Relaxed structures from a DFT study of an adlayer of EtCp on Rh(111)

They can include metastable forms and reference structures, such as a clean host or a free molecule. Learned potentials proposed many of the starting structures, and made any amorphous part.

A slab (C7H9Rh64), relaxed in rev-vdW-DF2 with the first 32 atoms held:
80
Lattice="10.7803 0 0 -5.3901 9.336 0 0 0 27.5" pbc="T T F"
Rh 0 1.556 6
Rh 2.695 1.556 6
Rh 5.39 1.556 6
Rh 8.085 1.556 6
Rh -1.347 3.89 6
Rh 1.347 3.89 6
Rh 4.043 3.89 6
Rh 6.738 3.89 6
Rh -2.695 6.224 6
Rh 0 6.224 6
Rh 2.695 6.224 6
Rh 5.39 6.224 6
Rh -4.043 8.558 6
Rh -1.348 8.558 6
Rh 1.348 8.558 6
Rh 4.043 8.558 6
Rh 1.347 0.778 8.2
Rh 4.043 0.778 8.2
Rh 6.738 0.778 8.2
Rh 9.433 0.778 8.2
Rh 0 3.112 8.2
Rh 2.695 3.112 8.2
Rh 5.39 3.112 8.2
Rh 8.085 3.112 8.2
Rh -1.347 5.446 8.2
Rh 1.347 5.446 8.2
Rh 4.043 5.446 8.2
Rh 6.738 5.446 8.2
Rh -2.695 7.78 8.2
Rh 0 7.78 8.2
Rh 2.695 7.78 8.2
Rh 5.39 7.78 8.2
Rh 1.343 2.332 10.359
Rh 4.034 2.337 10.363
Rh 6.731 2.349 10.361
Rh 9.43 2.336 10.364
Rh -2.702 4.689 10.38
Rh -0.01 4.674 10.359
Rh 2.694 4.674 10.36
Rh 5.391 4.684 10.373
Rh -1.371 7.001 10.379
Rh 1.341 7.004 10.365
Rh 4.054 7.001 10.374
Rh 6.732 7.006 10.387
Rh -5.377 9.323 10.385
Rh -2.714 9.325 10.382
Rh -0.019 9.333 10.366
Rh 2.702 9.332 10.361
Rh -0.008 1.583 12.527
Rh 2.69 1.577 12.522
Rh 5.384 1.562 12.527
Rh 8.068 1.562 12.523
Rh -1.339 3.886 12.523
Rh 1.344 3.898 12.523
Rh 4.026 3.889 12.528
Rh 6.733 3.861 12.515
Rh 0.011 6.22 12.524
Rh 2.673 6.224 12.527
Rh -1.33 8.579 12.515
Rh 1.335 8.566 12.526
Rh 3.997 8.584 12.521
Rh 5.361 6.224 12.603
Rh -2.687 6.215 12.682
Rh -4.064 8.579 12.736
C 5.868 6.506 14.634
C 7.216 5.902 14.675
C -2.584 6.953 14.721
H 0.188 1.475 14.825
C 6.059 7.977 14.766
C -3.305 8.242 14.758
H 4.049 8.749 14.884
H 7.389 4.886 15.032
H -1.574 6.842 15.118
H 5.048 6.029 15.184
H -2.847 9.145 15.163
C 5.002 8.798 15.462
C -0.04 0.913 15.757
H 9.898 1.424 16.244
H 0.843 0.999 16.408
H 4.773 8.276 16.413

A slab (C7H9Rh64), relaxed in rev-vdW-DF2 with the first 32 atoms held:
80
Lattice="10.7803 0 0 -5.3901 9.336 0 0 0 27.5" pbc="T T F"
Rh 0 1.556 6
Rh 2.695 1.556 6
Rh 5.39 1.556 6
Rh 8.085 1.556 6
Rh -1.347 3.89 6
Rh 1.347 3.89 6
Rh 4.043 3.89 6
Rh 6.738 3.89 6
Rh -2.695 6.224 6
Rh 0 6.224 6
Rh 2.695 6.224 6
Rh 5.39 6.224 6
Rh -4.043 8.558 6
Rh -1.348 8.558 6
Rh 1.348 8.558 6
Rh 4.043 8.558 6
Rh 1.347 0.778 8.2
Rh 4.043 0.778 8.2
Rh 6.738 0.778 8.2
Rh 9.433 0.778 8.2
Rh 0 3.112 8.2
Rh 2.695 3.112 8.2
Rh 5.39 3.112 8.2
Rh 8.085 3.112 8.2
Rh -1.347 5.446 8.2
Rh 1.347 5.446 8.2
Rh 4.043 5.446 8.2
Rh 6.738 5.446 8.2
Rh -2.695 7.78 8.2
Rh 0 7.78 8.2
Rh 2.695 7.78 8.2
Rh 5.39 7.78 8.2
Rh 1.343 2.332 10.359
Rh 4.034 2.337 10.364
Rh 6.731 2.35 10.362
Rh 9.429 2.336 10.363
Rh -2.702 4.688 10.38
Rh -0.01 4.674 10.359
Rh 2.694 4.674 10.361
Rh 5.39 4.684 10.374
Rh -1.371 7 10.379
Rh 1.341 7.003 10.365
Rh 4.054 7.002 10.375
Rh 6.733 7.005 10.386
Rh -5.375 9.324 10.383
Rh -2.711 9.326 10.38
Rh -0.019 9.333 10.366
Rh 2.701 9.332 10.361
Rh -0.009 1.582 12.524
Rh 2.686 1.579 12.524
Rh 5.384 1.561 12.527
Rh 8.072 1.562 12.523
Rh -1.338 3.883 12.525
Rh 1.343 3.895 12.526
Rh 4.026 3.89 12.528
Rh 6.733 3.861 12.515
Rh 0.012 6.219 12.524
Rh 2.673 6.223 12.528
Rh -1.329 8.58 12.516
Rh 1.335 8.566 12.526
Rh 3.996 8.583 12.518
Rh 5.36 6.226 12.607
Rh -2.687 6.21 12.682
Rh -4.061 8.579 12.718
C 5.87 6.537 14.639
C 7.207 5.912 14.681
C -2.573 6.945 14.718
C 6.086 8.005 14.743
C -3.272 8.245 14.736
H 7.364 4.893 15.04
H 4.079 8.755 14.97
H -1.566 6.818 15.117
H -2.809 9.148 15.139
H 5.039 6.075 15.185
H -0.04 0.619 15.257
C 5.083 8.898 15.425
C 4.997 8.608 16.931
H 4.688 7.57 17.123
H -4.808 8.767 17.415
H 4.264 9.273 17.408

A slab (C7H9Rh64), relaxed in rev-vdW-DF2 with the first 32 atoms held:
80
Lattice="10.7803 0 0 -5.3901 9.336 0 0 0 27.5" pbc="T T F"
Rh 0 1.556 6
Rh 2.695 1.556 6
Rh 5.39 1.556 6
Rh 8.085 1.556 6
Rh -1.347 3.89 6
Rh 1.347 3.89 6
Rh 4.043 3.89 6
Rh 6.738 3.89 6
Rh -2.695 6.224 6
Rh 0 6.224 6
Rh 2.695 6.224 6
Rh 5.39 6.224 6
Rh -4.043 8.558 6
Rh -1.348 8.558 6
Rh 1.348 8.558 6
Rh 4.043 8.558 6
Rh 1.347 0.778 8.2
Rh 4.043 0.778 8.2
Rh 6.738 0.778 8.2
Rh 9.433 0.778 8.2
Rh 0 3.112 8.2
Rh 2.695 3.112 8.2
Rh 5.39 3.112 8.2
Rh 8.085 3.112 8.2
Rh -1.347 5.446 8.2
Rh 1.347 5.446 8.2
Rh 4.043 5.446 8.2
Rh 6.738 5.446 8.2
Rh -2.695 7.78 8.2
Rh 0 7.78 8.2
Rh 2.695 7.78 8.2
Rh 5.39 7.78 8.2
Rh 1.341 2.338 10.362
Rh 6.734 2.338 10.366
Rh 9.426 2.333 10.36
Rh 4.037 2.35 10.363
Rh -0.001 4.675 10.36
Rh 2.693 4.688 10.382
Rh 5.379 4.687 10.374
Rh 8.075 4.673 10.363
Rh -1.352 7.004 10.364
Rh 1.363 6.998 10.382
Rh 4.037 7.005 10.384
Rh 6.715 7 10.374
Rh -2.712 9.333 10.364
Rh 0.008 9.331 10.362
Rh 2.704 9.326 10.38
Rh 5.372 9.328 10.382
Rh -0.008 1.58 12.526
Rh 2.689 1.559 12.529
Rh 5.376 1.56 12.524
Rh 8.074 1.581 12.523
Rh -1.353 3.895 12.525
Rh 1.324 3.887 12.526
Rh 4.027 3.86 12.516
Rh 6.737 3.888 12.532
Rh -2.691 6.231 12.526
Rh -0.029 6.222 12.526
Rh -4.023 8.582 12.519
Rh -1.359 8.566 12.527
Rh 1.303 8.584 12.515
Rh 5.407 6.216 12.618
Rh 2.675 6.215 12.695
Rh 4.039 8.582 12.683
C 3.578 5.921 14.691
C 4.954 6.489 14.673
C 2.611 6.985 14.721
C 4.752 7.964 14.665
C 3.346 8.267 14.712
H 6.676 4.084 14.752
H 5.526 8.635 15.046
H 3.374 4.918 15.072
H 1.605 6.892 15.133
H 2.924 9.185 15.123
H 6.963 6.469 15.427
C 6.004 5.965 15.645
C 6.214 4.458 15.694
H 5.277 3.9 15.838
H 6.905 4.188 16.505
H 5.698 6.308 16.655

A slab (C7H9Rh64), relaxed in rev-vdW-DF2 with the first 32 atoms held:
80
Lattice="10.7803 0 0 -5.3901 9.336 0 0 0 27.5" pbc="T T F"
Rh 0 1.556 6
Rh 2.695 1.556 6
Rh 5.39 1.556 6
Rh 8.085 1.556 6
Rh -1.347 3.89 6
Rh 1.347 3.89 6
Rh 4.043 3.89 6
Rh 6.738 3.89 6
Rh -2.695 6.224 6
Rh 0 6.224 6
Rh 2.695 6.224 6
Rh 5.39 6.224 6
Rh -4.043 8.558 6
Rh -1.348 8.558 6
Rh 1.348 8.558 6
Rh 4.043 8.558 6
Rh 1.347 0.778 8.2
Rh 4.043 0.778 8.2
Rh 6.738 0.778 8.2
Rh 9.433 0.778 8.2
Rh 0 3.112 8.2
Rh 2.695 3.112 8.2
Rh 5.39 3.112 8.2
Rh 8.085 3.112 8.2
Rh -1.347 5.446 8.2
Rh 1.347 5.446 8.2
Rh 4.043 5.446 8.2
Rh 6.738 5.446 8.2
Rh -2.695 7.78 8.2
Rh 0 7.78 8.2
Rh 2.695 7.78 8.2
Rh 5.39 7.78 8.2
Rh 2.696 0.005 10.359
Rh 5.391 0.028 10.386
Rh 8.075 0.021 10.38
Rh 10.77 0.006 10.36
Rh 1.342 2.335 10.365
Rh 4.054 2.331 10.382
Rh 6.731 2.336 10.384
Rh 9.409 2.327 10.386
Rh -0.016 4.664 10.362
Rh 2.703 4.663 10.364
Rh 5.394 4.659 10.371
Rh 8.071 4.658 10.373
Rh -1.353 7.008 10.362
Rh 1.342 7.019 10.365
Rh 4.038 7.008 10.365
Rh 6.732 7 10.361
Rh 0.007 1.55 12.528
Rh 2.666 1.553 12.528
Rh -1.324 3.908 12.516
Rh 1.337 3.898 12.528
Rh 3.996 3.914 12.522
Rh -2.7 6.239 12.526
Rh -0.006 6.226 12.526
Rh 2.686 6.226 12.527
Rh 5.379 6.244 12.526
Rh -1.364 8.548 12.516
Rh 1.345 8.528 12.511
Rh -4.052 8.557 12.524
Rh 4.051 8.552 12.527
Rh 6.734 3.917 12.586
Rh 8.086 1.548 12.701
Rh 5.355 1.561 12.725
C 6.768 3.401 14.625
C 7.394 1.117 14.736
C 7.907 2.46 14.687
C 5.553 2.571 14.704
C 5.909 1.178 14.802
H 3.109 0.739 15.026
H -0.241 8.509 15.031
H 8.889 2.754 15.064
H 4.602 2.977 15.056
H 7.943 0.269 15.151
H 6.813 4.359 15.153
C 5.134 0.135 15.58
C 3.699 0.514 15.934
H -2.192 9.018 16.449
H 0.311 9.284 16.513
H 3.661 1.395 16.592

A slab (C7H9Rh64), relaxed in rev-vdW-DF2 with the first 32 atoms held:
80
Lattice="10.7803 0 0 -5.3901 9.336 0 0 0 27.5" pbc="T T F"
Rh 0 1.556 6
Rh 2.695 1.556 6
Rh 5.39 1.556 6
Rh 8.085 1.556 6
Rh -1.347 3.89 6
Rh 1.347 3.89 6
Rh 4.043 3.89 6
Rh 6.738 3.89 6
Rh -2.695 6.224 6
Rh 0 6.224 6
Rh 2.695 6.224 6
Rh 5.39 6.224 6
Rh -4.043 8.558 6
Rh -1.348 8.558 6
Rh 1.348 8.558 6
Rh 4.043 8.558 6
Rh 1.347 0.778 8.2
Rh 4.043 0.778 8.2
Rh 6.738 0.778 8.2
Rh 9.433 0.778 8.2
Rh 0 3.112 8.2
Rh 2.695 3.112 8.2
Rh 5.39 3.112 8.2
Rh 8.085 3.112 8.2
Rh -1.347 5.446 8.2
Rh 1.347 5.446 8.2
Rh 4.043 5.446 8.2
Rh 6.738 5.446 8.2
Rh -2.695 7.78 8.2
Rh 0 7.78 8.2
Rh 2.695 7.78 8.2
Rh 5.39 7.78 8.2
Rh 2.687 0.003 10.363
Rh 5.385 0.016 10.364
Rh 8.08 0.004 10.364
Rh 1.346 2.34 10.361
Rh 9.423 2.34 10.36
Rh 4.043 2.352 10.375
Rh 6.731 2.355 10.381
Rh -0.008 4.67 10.366
Rh 2.707 4.666 10.374
Rh 5.386 4.672 10.381
Rh 8.061 4.665 10.382
Rh -1.365 6.999 10.366
Rh 1.355 6.997 10.363
Rh 4.052 6.994 10.38
Rh 6.719 6.991 10.383
Rh 5.385 9.334 10.361
Rh 5.387 1.526 12.517
Rh -0.005 1.562 12.526
Rh 2.68 1.555 12.526
Rh 8.095 1.551 12.527
Rh -1.338 3.886 12.527
Rh 1.326 3.892 12.526
Rh -2.673 6.246 12.515
Rh -0.007 6.232 12.527
Rh 2.652 6.254 12.52
Rh -4.048 8.582 12.524
Rh -1.353 8.563 12.528
Rh 1.336 8.563 12.528
Rh 4.032 8.585 12.526
Rh 4.015 3.887 12.599
Rh 6.742 3.88 12.688
Rh 5.373 6.248 12.689
C 5.813 3.576 14.675
C 4.444 4.152 14.656
C 6.786 4.635 14.722
C 4.648 5.624 14.678
C 6.054 5.919 14.723
H 5.999 2.566 15.048
H 7.79 4.535 15.138
H 3.874 6.299 15.054
H 6.482 6.834 15.136
H 3.273 2.464 15.296
H 2.394 3.996 15.284
C 3.368 3.539 15.533
C 3.666 3.725 17.029
H 4.627 3.267 17.307
H 3.712 4.793 17.291
H 2.88 3.259 17.639

A slab (C14H18Rh64), relaxed in rev-vdW-DF2 with the first 32 atoms held:
96
Lattice="10.7803 0 0 -5.3901 9.336 0 0 0 27.5" pbc="T T F"
Rh 0 1.556 6
Rh 2.695 1.556 6
Rh 5.39 1.556 6
Rh 8.085 1.556 6
Rh -1.347 3.89 6
Rh 1.347 3.89 6
Rh 4.043 3.89 6
Rh 6.738 3.89 6
Rh -2.695 6.224 6
Rh 0 6.224 6
Rh 2.695 6.224 6
Rh 5.39 6.224 6
Rh -4.043 8.558 6
Rh -1.348 8.558 6
Rh 1.348 8.558 6
Rh 4.043 8.558 6
Rh 1.347 0.778 8.2
Rh 4.043 0.778 8.2
Rh 6.738 0.778 8.2
Rh 9.433 0.778 8.2
Rh 0 3.112 8.2
Rh 2.695 3.112 8.2
Rh 5.39 3.112 8.2
Rh 8.085 3.112 8.2
Rh -1.347 5.446 8.2
Rh 1.347 5.446 8.2
Rh 4.043 5.446 8.2
Rh 6.738 5.446 8.2
Rh -2.695 7.78 8.2
Rh 0 7.78 8.2
Rh 2.695 7.78 8.2
Rh 5.39 7.78 8.2
Rh 2.696 0.004 10.354
Rh 5.398 0.021 10.384
Rh 8.077 0.013 10.371
Rh 10.773 0.003 10.354
Rh 4.052 2.336 10.373
Rh 6.735 2.333 10.378
Rh 9.415 2.327 10.381
Rh 1.343 2.358 10.387
Rh 0.002 4.666 10.376
Rh 2.693 4.672 10.385
Rh 5.387 4.655 10.362
Rh 8.084 4.656 10.368
Rh -1.339 6.999 10.362
Rh 1.341 7.006 10.377
Rh 4.015 6.991 10.39
Rh 6.733 6.999 10.355
Rh 0.013 1.533 12.521
Rh 2.68 1.528 12.517
Rh -1.348 3.888 12.501
Rh 4.043 3.891 12.501
Rh -2.705 6.237 12.515
Rh 5.402 6.241 12.51
Rh -4.042 8.553 12.521
Rh -1.367 8.555 12.506
Rh 1.348 8.565 12.499
Rh 4.068 8.562 12.519
Rh 6.748 3.914 12.584
Rh -0.027 6.232 12.583
Rh 8.103 1.539 12.715
Rh 5.363 1.561 12.727
Rh 1.36 3.867 12.712
Rh 2.709 6.249 12.726
C 6.814 3.384 14.62
C 0.402 5.891 14.619
C 7.394 1.085 14.737
C 7.933 2.419 14.688
C 5.584 2.574 14.695
C 2.103 4.24 14.731
C 0.68 4.441 14.687
C 1.718 6.552 14.689
C 5.909 1.173 14.794
C 2.77 5.571 14.786
H 4.916 5.43 14.939
H -0.405 8.569 14.957
H 3.101 0.919 15.105
H 8.908 2.685 15.097
H 4.647 2.991 15.061
H -0.038 3.727 15.092
H 1.825 7.572 15.053
H 4.364 7.894 15.123
H 7.937 0.244 15.171
H 2.56 3.35 15.167
H 6.88 4.331 15.169
H -0.452 6.307 15.166
C 5.089 0.155 15.561
C 4.061 5.779 15.552
C 3.701 0.626 15.986
C 4.327 7.215 15.995
H 4.034 5.12 16.442
H 5.302 7.287 16.5
H -2.233 9.15 16.49
H 0.28 9.203 16.461
H 3.756 1.481 16.678
H 3.555 7.575 16.693

A slab (C14H18Rh64), relaxed in rev-vdW-DF2 with the first 32 atoms held:
96
Lattice="10.7803 0 0 -5.3901 9.336 0 0 0 27.5" pbc="T T F"
Rh 0 1.556 6
Rh 2.695 1.556 6
Rh 5.39 1.556 6
Rh 8.085 1.556 6
Rh -1.347 3.89 6
Rh 1.347 3.89 6
Rh 4.043 3.89 6
Rh 6.738 3.89 6
Rh -2.695 6.224 6
Rh 0 6.224 6
Rh 2.695 6.224 6
Rh 5.39 6.224 6
Rh -4.043 8.558 6
Rh -1.348 8.558 6
Rh 1.348 8.558 6
Rh 4.043 8.558 6
Rh 1.347 0.778 8.2
Rh 4.043 0.778 8.2
Rh 6.738 0.778 8.2
Rh 9.433 0.778 8.2
Rh 0 3.112 8.2
Rh 2.695 3.112 8.2
Rh 5.39 3.112 8.2
Rh 8.085 3.112 8.2
Rh -1.347 5.446 8.2
Rh 1.347 5.446 8.2
Rh 4.043 5.446 8.2
Rh 6.738 5.446 8.2
Rh -2.695 7.78 8.2
Rh 0 7.78 8.2
Rh 2.695 7.78 8.2
Rh 5.39 7.78 8.2
Rh -0.001 0.005 10.374
Rh 8.081 0.005 10.378
Rh 1.321 2.329 10.387
Rh 4.038 2.335 10.355
Rh 6.755 2.329 10.384
Rh 9.427 2.34 10.387
Rh -2.689 4.684 10.379
Rh -0.013 4.686 10.379
Rh 2.685 4.673 10.353
Rh 5.391 4.671 10.354
Rh -4.032 7.007 10.376
Rh -1.353 7.006 10.377
Rh 1.329 7.005 10.378
Rh 4.039 7.021 10.368
Rh -2.694 9.332 10.364
Rh -0.008 9.331 10.366
Rh 2.7 1.58 12.517
Rh 5.361 1.58 12.518
Rh -1.355 3.904 12.504
Rh 1.371 3.898 12.514
Rh 4.034 3.9 12.523
Rh 6.697 3.904 12.514
Rh 2.704 6.216 12.515
Rh 5.367 6.217 12.514
Rh -4.054 8.563 12.506
Rh 1.34 8.562 12.502
Rh 4.037 8.546 12.587
Rh -1.357 8.592 12.595
Rh 0.021 1.565 12.704
Rh 8.044 1.57 12.698
Rh -2.726 6.233 12.7
Rh 0.019 6.229 12.702
C -1.369 8.088 14.647
C 4.027 9.064 14.646
C -0.187 0.637 14.676
C 8.239 0.634 14.67
C -0.626 2.006 14.718
C 8.674 2.004 14.716
C -2.098 5.807 14.725
C -0.619 5.813 14.725
C -2.543 7.174 14.674
C -0.187 7.185 14.672
H 0.776 0.307 15.073
H 7.274 0.302 15.06
H -3.509 7.501 15.067
H 0.776 7.521 15.064
H -0.04 2.815 15.155
H 8.084 2.811 15.152
H -2.684 4.995 15.159
H -0.027 5.008 15.162
H 3.138 0.605 15.298
H 4.893 0.609 15.299
H 3.15 7.205 15.289
H 4.905 7.207 15.293
C 4.026 7.831 15.534
C -1.373 9.316 15.54
C 4.022 8.186 17.028
C -1.373 8.956 17.033
H -2.263 8.365 17.3
H -0.486 8.36 17.298
H 3.137 8.786 17.292
H 4.914 8.772 17.301
H 4.012 7.276 17.645
H 4.02 0.529 17.654

A slab (C14H18Rh64), relaxed in rev-vdW-DF2 with the first 32 atoms held:
96
Lattice="10.7803 0 0 -5.3901 9.336 0 0 0 27.5" pbc="T T F"
Rh 0 1.556 6
Rh 2.695 1.556 6
Rh 5.39 1.556 6
Rh 8.085 1.556 6
Rh -1.347 3.89 6
Rh 1.347 3.89 6
Rh 4.043 3.89 6
Rh 6.738 3.89 6
Rh -2.695 6.224 6
Rh 0 6.224 6
Rh 2.695 6.224 6
Rh 5.39 6.224 6
Rh -4.043 8.558 6
Rh -1.348 8.558 6
Rh 1.348 8.558 6
Rh 4.043 8.558 6
Rh 1.347 0.778 8.2
Rh 4.043 0.778 8.2
Rh 6.738 0.778 8.2
Rh 9.433 0.778 8.2
Rh 0 3.112 8.2
Rh 2.695 3.112 8.2
Rh 5.39 3.112 8.2
Rh 8.085 3.112 8.2
Rh -1.347 5.446 8.2
Rh 1.347 5.446 8.2
Rh 4.043 5.446 8.2
Rh 6.738 5.446 8.2
Rh -2.695 7.78 8.2
Rh 0 7.78 8.2
Rh 2.695 7.78 8.2
Rh 5.39 7.78 8.2
Rh 8.078 0.002 10.386
Rh 10.777 0.002 10.376
Rh 1.327 2.33 10.369
Rh 4.038 2.332 10.355
Rh 6.747 2.322 10.381
Rh 9.425 2.334 10.378
Rh -2.696 4.681 10.369
Rh -0.012 4.683 10.376
Rh 2.686 4.675 10.353
Rh 5.386 4.673 10.355
Rh -4.039 7.006 10.364
Rh -1.355 7.003 10.379
Rh 1.329 7.007 10.374
Rh 4.036 7.032 10.389
Rh -2.695 9.325 10.375
Rh -0.016 9.321 10.383
Rh 2.693 1.575 12.518
Rh 5.353 1.581 12.514
Rh -1.353 3.891 12.497
Rh 1.362 3.885 12.512
Rh 4.029 3.894 12.522
Rh 6.699 3.9 12.515
Rh 2.704 6.205 12.513
Rh 5.373 6.21 12.521
Rh -4.051 8.562 12.506
Rh 1.335 8.554 12.503
Rh 0.013 1.572 12.603
Rh -2.727 6.198 12.612
Rh 8.043 1.581 12.682
Rh 0.016 6.203 12.689
Rh 4.054 8.549 12.707
Rh -1.373 8.564 12.699
C 7.967 0.804 14.7
C -0.503 1.442 14.665
C 8.868 1.925 14.65
C -0.827 5.874 14.656
C -2.237 6.357 14.668
C 0.074 6.996 14.71
C -2.125 7.834 14.687
C -0.741 8.229 14.726
C 3.391 8.906 14.721
C 4.774 9.302 14.691
H 5.683 6.396 14.946
H 2.36 1.394 14.95
H 6.963 0.855 15.124
H 8.615 2.907 15.053
H -0.576 4.894 15.064
H 1.078 6.947 15.133
H -2.93 8.466 15.053
H 5.579 8.672 15.063
H 0.608 3.202 15.191
H 7.448 4.596 15.22
H 3.042 7.976 15.174
H -0.393 9.163 15.171
C 0.44 2.191 15.604
C -3.175 5.616 15.617
C 1.792 1.553 15.889
C 6.246 6.245 15.889
H 1.689 0.587 16.406
H 6.34 7.215 16.402
H 2.399 2.21 16.529
H 5.639 5.588 16.529
H -0.095 2.332 16.566
H -2.641 5.495 16.582

A slab (C14H18Rh64), relaxed in rev-vdW-DF2 with the first 32 atoms held:
96
Lattice="10.7803 0 0 -5.3901 9.336 0 0 0 27.5" pbc="T T F"
Rh 0 1.556 6
Rh 2.695 1.556 6
Rh 5.39 1.556 6
Rh 8.085 1.556 6
Rh -1.347 3.89 6
Rh 1.347 3.89 6
Rh 4.043 3.89 6
Rh 6.738 3.89 6
Rh -2.695 6.224 6
Rh 0 6.224 6
Rh 2.695 6.224 6
Rh 5.39 6.224 6
Rh -4.043 8.558 6
Rh -1.348 8.558 6
Rh 1.348 8.558 6
Rh 4.043 8.558 6
Rh 1.347 0.778 8.2
Rh 4.043 0.778 8.2
Rh 6.738 0.778 8.2
Rh 9.433 0.778 8.2
Rh 0 3.112 8.2
Rh 2.695 3.112 8.2
Rh 5.39 3.112 8.2
Rh 8.085 3.112 8.2
Rh -1.347 5.446 8.2
Rh 1.347 5.446 8.2
Rh 4.043 5.446 8.2
Rh 6.738 5.446 8.2
Rh -2.695 7.78 8.2
Rh 0 7.78 8.2
Rh 2.695 7.78 8.2
Rh 5.39 7.78 8.2
Rh 2.695 0.005 10.354
Rh 5.397 0.021 10.383
Rh 8.077 0.013 10.371
Rh 10.773 0.003 10.354
Rh 4.051 2.336 10.372
Rh 6.734 2.334 10.377
Rh 9.415 2.328 10.381
Rh 1.342 2.359 10.387
Rh 0.001 4.666 10.376
Rh 2.693 4.673 10.385
Rh 5.386 4.656 10.363
Rh 8.083 4.657 10.369
Rh -1.339 7 10.363
Rh 1.341 7.007 10.377
Rh 4.015 6.991 10.39
Rh 6.732 6.999 10.355
Rh 0.012 1.533 12.521
Rh 2.679 1.529 12.516
Rh -1.349 3.889 12.501
Rh 4.043 3.891 12.502
Rh -2.705 6.238 12.514
Rh 5.402 6.242 12.51
Rh -4.043 8.554 12.523
Rh -1.372 8.558 12.509
Rh 1.346 8.566 12.499
Rh 4.067 8.562 12.519
Rh 6.749 3.916 12.587
Rh -0.027 6.233 12.582
Rh 8.103 1.541 12.713
Rh 5.363 1.56 12.715
Rh 1.36 3.867 12.711
Rh 2.708 6.249 12.727
C 6.814 3.382 14.625
C 0.398 5.889 14.618
C 7.387 1.079 14.733
C 7.93 2.411 14.692
C 5.583 2.576 14.687
C 2.1 4.239 14.731
C 0.677 4.439 14.686
C 1.713 6.55 14.69
C 5.903 1.173 14.77
C 2.766 5.571 14.787
H 4.912 5.43 14.944
H 8.905 2.673 15.102
H 4.643 2.982 15.063
H -0.041 3.724 15.09
H 1.82 7.571 15.053
H 4.357 7.894 15.118
H -0.288 8.527 15.07
H 7.93 0.233 15.158
H 2.557 3.348 15.166
H 6.884 4.327 15.176
H -0.458 6.303 15.163
H 3.985 0.501 15.421
C 5.038 0.193 15.528
C 4.056 5.781 15.554
C 4.321 7.219 15.993
H 4.028 5.125 16.446
H 5.295 7.293 16.497
H 3.548 7.58 16.689
C 5.419 0.116 17.014
H 1.06 9.092 17.148
H 5.345 1.105 17.492
H -0.641 8.762 17.55

A slab (C21H27Rh64), relaxed in rev-vdW-DF2 with the first 32 atoms held:
112
Lattice="10.7803 0 0 -5.3901 9.336 0 0 0 27.5" pbc="T T F"
Rh 0 1.556 6
Rh 2.695 1.556 6
Rh 5.39 1.556 6
Rh 8.085 1.556 6
Rh -1.347 3.89 6
Rh 1.347 3.89 6
Rh 4.043 3.89 6
Rh 6.738 3.89 6
Rh -2.695 6.224 6
Rh 0 6.224 6
Rh 2.695 6.224 6
Rh 5.39 6.224 6
Rh -4.043 8.558 6
Rh -1.348 8.558 6
Rh 1.348 8.558 6
Rh 4.043 8.558 6
Rh 1.347 0.778 8.2
Rh 4.043 0.778 8.2
Rh 6.738 0.778 8.2
Rh 9.433 0.778 8.2
Rh 0 3.112 8.2
Rh 2.695 3.112 8.2
Rh 5.39 3.112 8.2
Rh 8.085 3.112 8.2
Rh -1.347 5.446 8.2
Rh 1.347 5.446 8.2
Rh 4.043 5.446 8.2
Rh 6.738 5.446 8.2
Rh -2.695 7.78 8.2
Rh 0 7.78 8.2
Rh 2.695 7.78 8.2
Rh 5.39 7.78 8.2
Rh 0 0.009 10.353
Rh 2.683 0.011 10.381
Rh 5.349 0.002 10.393
Rh 8.071 0.019 10.35
Rh -1.348 2.342 10.358
Rh 6.723 2.342 10.381
Rh 1.36 2.35 10.386
Rh 4.032 2.35 10.403
Rh -2.686 4.669 10.387
Rh 0.008 4.667 10.392
Rh 2.7 4.673 10.381
Rh 5.406 4.655 10.388
Rh -1.35 7.015 10.372
Rh 1.357 6.999 10.365
Rh 4.032 6.991 10.356
Rh 6.729 6.999 10.363
Rh 5.381 1.547 12.516
Rh -0.018 1.556 12.49
Rh -2.694 6.241 12.494
Rh 5.371 6.222 12.486
Rh -0.01 6.27 12.491
Rh 1.33 8.591 12.507
Rh 3.992 8.577 12.475
Rh 2.663 1.541 12.621
Rh 8.08 1.545 12.586
Rh -1.286 3.892 12.64
Rh 1.383 3.92 12.633
Rh -4.131 8.539 12.612
Rh 4.069 3.888 12.679
Rh 6.783 3.899 12.708
Rh 2.657 6.286 12.69
Rh -1.374 8.564 12.805
C 2.365 0.862 14.625
C 8.194 2.083 14.635
C -1.357 2.909 14.613
C -3.779 7.948 14.639
C -4.208 9.319 14.606
C 7.078 3.067 14.69
C 3.425 3.829 14.693
C -1.7 4.302 14.677
C 2.015 4.301 14.651
C 7.613 4.402 14.697
C 4.304 4.965 14.653
C 2.098 5.783 14.728
C 3.483 6.175 14.678
C -2.308 7.933 14.722
C -1.847 9.303 14.799
H 0.201 0.314 14.949
H 0.109 6.579 14.938
H -0.4 2.513 14.964
H 6.379 7.127 14.997
H 6.12 2.814 15.142
H 5.307 4.941 15.065
H -1.058 5.067 15.109
H 3.85 7.129 15.065
H 2.287 1.758 15.246
H 3.726 2.9 15.167
H 7.124 5.261 15.155
H -1.78 7.114 15.211
H 9.014 0.211 15.293
H 7.264 0.291 15.337
H 1.27 3.789 15.276
H 1.412 7.673 15.35
H 5.108 1.31 15.369
C 1.088 6.627 15.448
C 8.17 0.874 15.55
C 4.653 0.374 15.725
H 0.052 8.953 15.691
C 0.946 6.255 16.93
C 8.225 1.247 17.038
H 0.567 5.229 17.057
C 4.169 0.539 17.175
H 3.422 1.342 17.266
H 9.152 1.791 17.279
H 7.379 1.894 17.316
H 1.919 6.319 17.442
H 0.247 6.938 17.437
H -1.683 8.945 17.541
H 8.186 0.347 17.671
H 5.012 0.785 17.838
